Relaxed structures from a DFT study of these cases:
- the reaction Zr(Me2amd)2* + F* + H(Me2amd)(g) → Zr(Me2amd)3* + HF(g) (Me2amd = N,N'-dimethylacetamidinate) at a top Zr atom (originally bonded to 6 F) on β-ZrF4(100)
- the reaction Zr(Me2amd)3* + F* → Zr vacancy + ZrF(Me2amd)3(g) (Me2amd = N,N'-dimethylacetamidinate) at a top Zr atom (originally bonded to 6 F) on β-ZrF4(100)
- the reaction Zr* + 4 F* → Zr vacancy + ZrF4(g) at a top Zr atom (originally bonded to 6 F) on β-ZrF4(100)
- the reaction Zr* + 4 F* + 3 H(Me2amd)(g) → Zr vacancy + ZrF(Me2amd)3(g) + 3 HF(g) (Me2amd = N,N'-dimethylacetamidinate) at a top Zr atom (originally bonded to 6 F) on β-ZrF4(100)
- the etch reaction ZrF4(s) + 3 H(Me2amd)(g) → ZrF(Me2amd)3(g) + 3 HF(g) (Me2amd = N,N'-dimethylacetamidinate) of bulk ZrF4 (C2/c)
- a top Zr atom (originally bonded to 6 F) carrying 2 Me2amd (the surface has 2 F fewer; Me2amd = N,N'-dimethylacetamidinate) on β-ZrF4(100)
- a top Zr atom (originally bonded to 6 F) carrying 3 Me2amd (the surface has 3 F fewer; Me2amd = N,N'-dimethylacetamidinate) on β-ZrF4(100)

They can include metastable forms and reference structures, such as a clean host or a free molecule. Learned potentials proposed many of the starting structures, and made any amorphous part.

A slab (C12F125H27N6Zr32), relaxed in r2SCAN+rVV10 with the first 54 atoms held:
202
Lattice="12.5928 0 0 3.1541 12.1914 0 0 0 32.5" pbc="T T F"
F 8.293 0.229 6.013
F 3.203 1.425 6
F 3.574 6.325 6.014
F 11.076 7.521 6
F 10.513 4.226 6.604
F 6.764 6.041 6.618
F 5.794 10.322 6.604
F 14.638 12.137 6.617
F 1.495 4.386 6.896
F 9.369 10.482 6.896
F 5.878 0.895 7.079
F 13.751 6.991 7.079
F 4.005 3.724 7.285
F 11.879 9.819 7.285
Zr 4.113 1.719 7.613
Zr 2.83 5.574 7.57
Zr 11.987 7.815 7.613
Zr 10.704 11.67 7.57
F 10.845 2.102 8.087
F 6.126 8.197 8.088
F 8.74 5.354 8.188
F 4.021 11.45 8.188
F 11.486 5.972 8.32
F 6.767 12.068 8.32
F 4.787 5.819 8.4
F 12.66 11.915 8.4
Zr 11.532 0.152 8.48
Zr 10.416 4.125 8.471
Zr 6.812 6.248 8.48
Zr 5.697 10.221 8.471
F 7.436 0.999 9.049
F 2.662 2.151 9
F 2.717 7.094 9.049
F 10.536 8.247 9.001
F 0.376 1.393 9.327
F 5.309 2.244 9.284
F 8.855 3.015 9.265
F 12.305 3.808 9.312
F 6.688 4.335 9.289
F 8.249 7.488 9.327
F 13.182 8.34 9.285
F 4.135 9.111 9.265
F 7.586 9.904 9.312
F 14.561 10.431 9.289
F 2.225 4.56 9.396
F 10.1 10.656 9.396
F 10.72 0.757 10.428
Zr 7.088 2.545 10.386
Zr 1.327 2.974 10.4
F 10.132 5.055 10.414
F 6.001 6.853 10.428
Zr 2.369 8.641 10.386
Zr 9.201 9.069 10.4
F 5.413 11.15 10.414
F 6.261 0.954 11.433
F 14.024 7.029 11.383
F 11.02 9.422 11.425
F 1.837 1.198 11.484
F 8.666 1.63 11.47
F 3.078 3.387 11.48
F 5.626 3.553 11.505
F 8.052 4.023 11.464
F 13.389 4.635 11.545
F 9.684 7.298 11.473
F 3.906 7.736 11.517
F 7.523 8.562 11.508
F 3.314 10.157 11.461
F 12.293 2.446 11.586
F 13.538 9.529 11.623
F 8.661 10.709 11.57
F 7.478 6.161 12.322
Zr 4.657 11.483 12.348
F 12.218 0.101 12.373
Zr 10.586 1.457 12.373
F 10.326 3.485 12.408
Zr 9.378 5.375 12.367
Zr 5.906 7.558 12.36
F 5.547 9.578 12.397
F 6.641 11.77 12.747
F 5.072 5.713 12.818
F 11.402 5.711 12.797
F 13.007 11.753 12.783
F 4.598 1.805 12.934
F 10.593 11.331 12.989
Zr 4.324 3.805 13.149
Zr 13.417 6.018 13.115
F 2.669 5.16 13.208
Zr 12.117 9.921 13.165
Zr 8.665 12.104 13.155
F 12.464 7.898 13.26
F 2.28 7.481 13.719
F 10.359 8.96 13.833
F 9.227 1.753 13.942
F 2.655 2.773 13.985
F 6.234 3.563 14.007
F 13.014 4.048 14.015
F 8.614 4.282 13.996
F 9.341 6.672 13.995
F 7.195 7.989 13.956
F 1.426 0.608 14.058
F 6.825 1.151 14.14
F 11.774 1.819 14.143
F 4.71 7.931 14.096
F 3.898 10.402 14.077
F 14.054 9.788 14.21
F 8.418 10.352 14.205
F 4.526 0.476 14.931
Zr 0.976 2.37 15.063
F 4.155 4.412 15.111
F 13.126 6.322 15.113
Zr 3.087 8.76 15.067
F 11.847 10.614 15.087
Zr 7.811 2.705 15.194
Zr 8.868 8.391 15.166
F 10.784 7.51 15.887
F 9.713 3.117 16.04
F 3.469 6.882 16.033
F 1.779 3.969 16.181
F 7.205 9.125 16.152
F 8.242 1.01 16.314
F 2.32 1.441 16.315
F 5.986 2.319 16.271
F 7.541 4.298 16.423
F 8.361 6.868 16.449
F 14.102 8.44 16.351
F 9.735 9.722 16.419
F 12.257 2.478 16.644
F 4.326 9.395 16.554
F 11.619 5.226 16.82
Zr 4.414 1.086 16.94
F 6.647 11.439 16.897
Zr 12.437 7.184 17.023
F 9.265 12.093 16.952
Zr 3.36 5.066 17.057
F 5.371 5.381 17.107
Zr 11.217 11.177 17.118
F 3.867 3.077 17.419
F 11.963 9.167 17.446
F 13.061 11.547 17.413
F 14.142 6.096 17.533
Zr 10.775 3.552 17.812
F 6.151 7.554 17.794
Zr 7.291 5.786 18.012
Zr 6.121 9.663 17.951
F 9.305 4.897 18.196
F 9.797 2.141 18.627
F 7.846 9.757 18.702
F 5.037 11.194 18.715
F 4.486 0.893 18.814
F 11.844 6.904 18.789
F 3.514 5.263 18.93
F 10.746 11.193 18.945
H 13.764 8.621 19.016
F 12.091 3.742 19.167
F 6.713 4.39 19.159
H 2.818 7.979 19.186
F 8.01 6.826 19.427
F 5.225 8.96 19.618
C 14.658 8.619 19.65
N 2.597 9.949 19.783
H 1.372 2.085 20.152
H 12.56 9.94 20.331
C 14.475 10.925 20.344
H 3.092 2.366 20.401
H 14.377 8.158 20.605
H 12.497 11.678 20.649
N 15.199 12.023 20.565
C 2.199 1.916 20.844
Zr 4.407 10.724 20.832
C 13.069 10.768 20.817
H 10.597 1.332 20.876
H 5.586 0.317 21.076
N 2.349 0.5 21.063
H 8.609 10.188 21.113
H 4.354 7.146 21.175
N 6.585 10.783 21.28
C 6.661 12.116 21.344
C 11.48 0.903 21.358
H 7.448 8.902 21.395
H 12.215 1.698 21.459
C 4.768 0.631 21.726
H 4.668 1.712 21.67
C 7.69 9.934 21.652
H 1.969 2.465 21.766
H 13.082 10.578 21.896
C 4.55 7.553 22.165
N 4.154 8.943 22.19
H 11.196 0.573 22.365
H 5.616 7.404 22.378
H 5.037 0.354 22.749
H 7.906 9.975 22.729
H 3.975 6.958 22.885
N 4.044 10.98 23.035
C 4.363 9.705 23.256
H 0.961 0.786 23.561
C 4.403 12.014 23.977
H 5.482 12.054 24.18
H 6.058 9.104 24.388
C 4.976 9.195 24.522
H 4.597 8.201 24.758
H 3.881 11.896 24.933
H 4.792 9.862 25.36

A slab (C12F125H27N6Zr32), relaxed in r2SCAN+rVV10 with the first 54 atoms held:
202
Lattice="12.5928 0 0 3.1541 12.1914 0 0 0 32.5" pbc="T T F"
F 8.293 0.229 6.013
F 3.203 1.425 6
F 3.574 6.325 6.014
F 11.076 7.521 6
F 10.513 4.226 6.604
F 6.764 6.041 6.618
F 5.794 10.322 6.604
F 14.638 12.137 6.617
F 1.495 4.386 6.896
F 9.369 10.482 6.896
F 5.878 0.895 7.079
F 13.751 6.991 7.079
F 4.005 3.724 7.285
F 11.879 9.819 7.285
Zr 4.113 1.719 7.613
Zr 2.83 5.574 7.57
Zr 11.987 7.815 7.613
Zr 10.704 11.67 7.57
F 10.845 2.102 8.087
F 6.126 8.197 8.088
F 8.74 5.354 8.188
F 4.021 11.45 8.188
F 11.486 5.972 8.32
F 6.767 12.068 8.32
F 4.787 5.819 8.4
F 12.66 11.915 8.4
Zr 11.532 0.152 8.48
Zr 10.416 4.125 8.471
Zr 6.812 6.248 8.48
Zr 5.697 10.221 8.471
F 7.436 0.999 9.049
F 2.662 2.151 9
F 2.717 7.094 9.049
F 10.536 8.247 9.001
F 0.376 1.393 9.327
F 5.309 2.244 9.284
F 8.855 3.015 9.265
F 12.305 3.808 9.312
F 6.688 4.335 9.289
F 8.249 7.488 9.327
F 13.182 8.34 9.285
F 4.135 9.111 9.265
F 7.586 9.904 9.312
F 14.561 10.431 9.289
F 2.225 4.56 9.396
F 10.1 10.656 9.396
F 10.72 0.757 10.428
Zr 7.088 2.545 10.386
Zr 1.327 2.974 10.4
F 10.132 5.055 10.414
F 6.001 6.853 10.428
Zr 2.369 8.641 10.386
Zr 9.201 9.069 10.4
F 5.413 11.15 10.414
F 14.076 7.049 11.423
F 9.701 7.28 11.45
F 6.25 0.961 11.466
F 1.817 1.197 11.483
F 8.654 1.64 11.483
F 3.094 3.335 11.505
F 5.632 3.505 11.543
F 8.034 4.038 11.471
F 13.408 4.65 11.522
F 3.903 7.734 11.499
F 10.961 9.441 11.487
F 13.478 9.562 11.537
F 3.297 10.158 11.457
F 8.663 10.758 11.538
F 12.28 2.46 11.579
F 7.567 8.552 11.553
F 5.572 9.583 12.326
Zr 4.653 11.471 12.346
F 12.206 0.099 12.383
Zr 10.594 1.453 12.367
F 10.293 3.472 12.409
Zr 9.38 5.373 12.35
F 7.485 6.177 12.371
Zr 5.869 7.567 12.372
F 11.403 5.674 12.747
F 12.959 11.774 12.75
F 5.085 5.692 12.771
F 6.64 11.792 12.782
F 4.632 1.789 13.092
Zr 13.425 6.018 13.128
F 10.57 11.282 13.13
Zr 4.342 3.818 13.172
F 2.687 5.14 13.152
F 12.468 7.876 13.158
Zr 12.168 9.907 13.179
Zr 8.673 12.078 13.162
F 9.385 6.702 13.946
F 1.437 0.651 14.045
F 9.258 1.752 13.982
F 13.067 4.01 13.951
F 2.188 7.34 13.985
F 4.608 7.934 14.014
F 7.1 8.009 14.005
F 10.497 8.922 13.984
F 14.081 9.733 14.001
F 8.363 10.198 14.046
F 3.965 10.421 14.017
F 6.842 1.179 14.131
F 11.777 1.836 14.125
F 2.732 2.8 14.068
F 6.248 3.595 14.096
F 8.64 4.28 14.065
Zr 0.983 2.384 15.041
F 4.623 0.251 15.068
F 4.177 4.596 15.108
F 12.731 6.201 15.062
Zr 8.829 8.359 15.091
Zr 7.864 2.683 15.215
Zr 3.053 8.89 15.209
F 12.026 10.651 15.162
F 7.931 6.736 16.083
F 10.433 7.487 16.144
F 9.708 3.064 16.181
F 1.813 3.973 16.16
F 13.851 8.234 16.186
F 9.714 9.907 16.184
F 8.229 0.849 16.263
F 2.381 1.44 16.286
F 6.018 2.244 16.283
F 3.525 7.051 16.276
F 15.175 10.407 16.295
F 4.787 9.237 16.394
F 7.421 9.168 16.353
F 12.261 2.469 16.593
F 7.524 4.181 16.598
F 11.251 5.218 16.898
Zr 4.402 1.132 16.969
Zr 3.365 5.146 17.039
Zr 12.289 7.077 16.991
Zr 11.111 11.094 17.087
F 6.473 11.51 17.226
F 9.226 12.129 17.229
F 3.937 3.131 17.318
F 5.415 5.453 17.254
F 11.917 9.155 17.328
F 14.071 6.06 17.414
H 0.426 0.261 17.94
Zr 10.857 3.385 18.013
Zr 7.471 5.814 17.959
Zr 6.168 9.605 17.973
F 6.236 7.591 18.245
F 12.756 11.658 18.151
F 9.401 1.915 18.384
F 9.217 4.592 18.476
F 8.745 7.125 18.529
H 14.767 9.775 18.474
H 1.399 1.618 18.569
F 12.489 4.209 18.701
C 0.617 0.893 18.806
F 10.446 10.692 18.819
F 4.325 1.085 18.873
F 3.374 5.159 18.931
F 12.033 7.019 18.864
N 11.977 1.573 19.173
F 7.576 9.916 19.209
F 4.723 10.033 19.154
H 13.479 9.207 19.537
C 14.471 9.668 19.517
H 0.964 0.245 19.613
F 6.791 5.23 19.639
H 6.464 2.133 19.813
Zr 9.997 0.591 19.989
H 2.581 8.995 20.01
N 14.426 10.971 20.14
C 11.976 2.392 20.24
H 7.792 3.233 20.178
N 10.77 2.963 20.338
H 8.839 12.181 20.429
C 7.225 2.39 20.559
H 1.123 3.486 20.597
H 11.152 9.45 20.655
N 8.133 1.3 20.835
C 7.682 0.066 21.139
C 13.153 2.686 21.089
H 11.145 4.886 21.111
H 1.207 1.817 21.184
H 9.474 4.313 21.235
N 11.827 11.391 21.176
C 10.517 4.012 21.313
C 9.392 11.957 21.343
C 14.838 11.228 21.364
H 6.701 2.724 21.461
C 11.634 9.992 21.474
H 3.804 9.808 21.639
H 9.224 10.912 21.585
H 12.606 9.534 21.657
N 11.332 0.271 21.757
H 5.832 0.405 22.131
H 12.852 3.033 22.075
C 2.997 10.256 22.22
H 10.701 3.674 22.335
H 11.033 9.857 22.379
H 14.936 9.447 22.551
C 11.459 0.691 23.131
H 3.417 10.739 23.099
H 10.967 1.656 23.252
H 12.503 0.811 23.445
H 14.128 12.186 23.825

A slab (C12F125H27N6Zr32), relaxed in r2SCAN+rVV10 with the first 54 atoms held:
202
Lattice="12.5928 0 0 3.1541 12.1914 0 0 0 32.5" pbc="T T F"
F 8.293 0.229 6.013
F 3.203 1.425 6
F 3.574 6.325 6.014
F 11.076 7.521 6
F 10.513 4.226 6.604
F 6.764 6.041 6.618
F 5.794 10.322 6.604
F 14.638 12.137 6.617
F 1.495 4.386 6.896
F 9.369 10.482 6.896
F 5.878 0.895 7.079
F 13.751 6.991 7.079
F 4.005 3.724 7.285
F 11.879 9.819 7.285
Zr 4.113 1.719 7.613
Zr 2.83 5.574 7.57
Zr 11.987 7.815 7.613
Zr 10.704 11.67 7.57
F 10.845 2.102 8.087
F 6.126 8.197 8.088
F 8.74 5.354 8.188
F 4.021 11.45 8.188
F 11.486 5.972 8.32
F 6.767 12.068 8.32
F 4.787 5.819 8.4
F 12.66 11.915 8.4
Zr 11.532 0.152 8.48
Zr 10.416 4.125 8.471
Zr 6.812 6.248 8.48
Zr 5.697 10.221 8.471
F 7.436 0.999 9.049
F 2.662 2.151 9
F 2.717 7.094 9.049
F 10.536 8.247 9.001
F 0.376 1.393 9.327
F 5.309 2.244 9.284
F 8.855 3.015 9.265
F 12.305 3.808 9.312
F 6.688 4.335 9.289
F 8.249 7.488 9.327
F 13.182 8.34 9.285
F 4.135 9.111 9.265
F 7.586 9.904 9.312
F 14.561 10.431 9.289
F 2.225 4.56 9.396
F 10.1 10.656 9.396
F 10.72 0.757 10.428
Zr 7.088 2.545 10.386
Zr 1.327 2.974 10.4
F 10.132 5.055 10.414
F 6.001 6.853 10.428
Zr 2.369 8.641 10.386
Zr 9.201 9.069 10.4
F 5.413 11.15 10.414
F 6.158 0.963 11.425
F 1.84 1.193 11.444
F 3.13 3.348 11.432
F 14.054 7.072 11.443
F 11.037 9.474 11.396
F 8.632 1.624 11.497
F 12.283 2.45 11.549
F 8.043 4.034 11.464
F 9.714 7.317 11.462
F 3.92 7.727 11.53
F 7.538 8.569 11.543
F 3.33 10.119 11.487
F 5.638 3.469 11.592
F 13.388 4.634 11.55
F 13.53 9.589 11.569
F 8.727 10.725 11.555
F 12.221 0.074 12.334
Zr 9.387 5.393 12.338
F 7.505 6.185 12.296
Zr 10.617 1.467 12.375
F 10.319 3.5 12.369
Zr 5.891 7.553 12.365
F 5.571 9.583 12.442
Zr 4.675 11.492 12.353
F 6.7 11.796 12.725
F 5.111 5.706 12.832
F 11.388 5.735 12.755
F 12.988 11.782 12.827
F 2.709 5.237 13.047
Zr 12.147 9.904 13.107
F 10.591 11.332 13.141
F 4.554 1.788 13.247
Zr 4.256 3.81 13.165
Zr 13.394 5.974 13.171
F 12.485 7.905 13.222
Zr 8.695 12.113 13.16
F 10.363 8.933 13.738
F 6.904 1.379 13.868
F 2.502 2.9 13.853
F 2.209 7.373 13.945
F 1.537 0.6 13.954
F 9.34 1.849 13.994
F 11.862 1.841 14.026
F 8.643 4.311 14.003
F 9.354 6.695 13.996
F 7.123 7.897 14.026
F 8.312 10.2 13.996
F 6.153 3.687 14.131
F 13.043 4.172 14.094
F 4.632 7.936 14.1
F 14.11 9.764 14.118
F 3.915 10.412 14.114
Zr 7.809 2.765 15.114
F 4.01 4.509 15.112
Zr 8.874 8.464 15.063
Zr 3.065 8.798 15.096
F 11.913 10.385 15.079
F 5.068 0.174 15.173
Zr 0.983 2.269 15.178
F 12.858 6.378 15.168
F 2.967 1.596 15.925
F 8.163 0.783 15.983
F 10.695 7.703 15.968
F 7.226 9.269 16.125
F 3.46 7 16.187
F 9.709 9.976 16.24
F 11.978 3.077 16.284
F 7.439 4.456 16.313
F 0.565 0.832 16.364
F 6.183 2.279 16.369
F 9.428 2.994 16.356
F 1.839 3.805 16.383
F 8.263 7.002 16.396
F 13.994 8.511 16.38
F 4.328 9.478 16.581
F 13.269 11.338 16.946
Zr 11.36 11.198 16.985
Zr 4.583 1.144 17.063
Zr 3.328 5.092 17.075
F 11.268 5.485 17.126
F 5.339 5.552 17.089
Zr 12.376 7.249 17.062
F 6.483 11.601 17.146
F 14.068 6.085 17.417
F 4.125 3.181 17.499
F 9.385 12.123 17.506
F 11.807 9.244 17.64
Zr 10.791 3.556 17.945
Zr 7.286 5.847 17.914
Zr 6.156 9.714 17.865
F 6.109 7.682 18.018
F 10.592 1.536 18.182
F 9.08 4.713 18.227
H 0.748 0.888 18.537
F 12.524 3.81 18.706
F 11.634 11.999 18.78
F 4.255 1.034 18.935
F 7.749 9.845 18.879
H 15.085 10.303 18.901
F 3.43 5.312 18.95
F 12.203 7.087 18.953
F 8.27 6.936 19.157
F 6.53 4.786 19.311
H 13.928 9.023 19.284
F 4.928 10.104 19.272
H 6.438 2.588 19.419
C 0.974 1.072 19.586
H 1.505 2.028 19.65
C 14.509 9.849 19.705
H 1.642 0.28 19.933
H 6.763 0.947 19.991
N 8.389 2.226 20.086
Zr 10.107 0.818 20.182
C 6.96 1.999 20.174
N 10.325 3.325 20.222
N 12.328 1.105 20.333
N 13.667 10.859 20.302
H 2.632 9.435 20.423
C 9.01 3.272 20.582
H 11.241 8.971 20.705
H 12.231 3.822 20.902
H 11.12 5.191 20.877
C 12.595 10.579 21.042
H 6.539 2.274 21.144
C 11.204 4.119 21.089
H 12.867 8.446 21.128
H 8.664 5.284 21.17
C 12.109 9.196 21.333
C 8.411 4.277 21.507
H 9.899 11.196 21.547
N 11.968 11.674 21.46
C 12.306 1.052 21.647
H 7.332 4.186 21.551
N 11.055 1.108 22.131
H 1.712 1.601 22.142
H 10.978 3.945 22.143
C 10.714 11.592 22.166
H 11.787 9.116 22.372
H 4.504 12.091 22.363
H 7.268 0.397 22.496
C 0.943 0.907 22.485
H 8.829 4.148 22.509
H 10.787 10.961 23.06
C 10.758 0.838 23.516
H 0.744 1.078 23.539
H 9.68 0.89 23.66
H 14.234 12.028 23.83
H 11.222 1.57 24.187
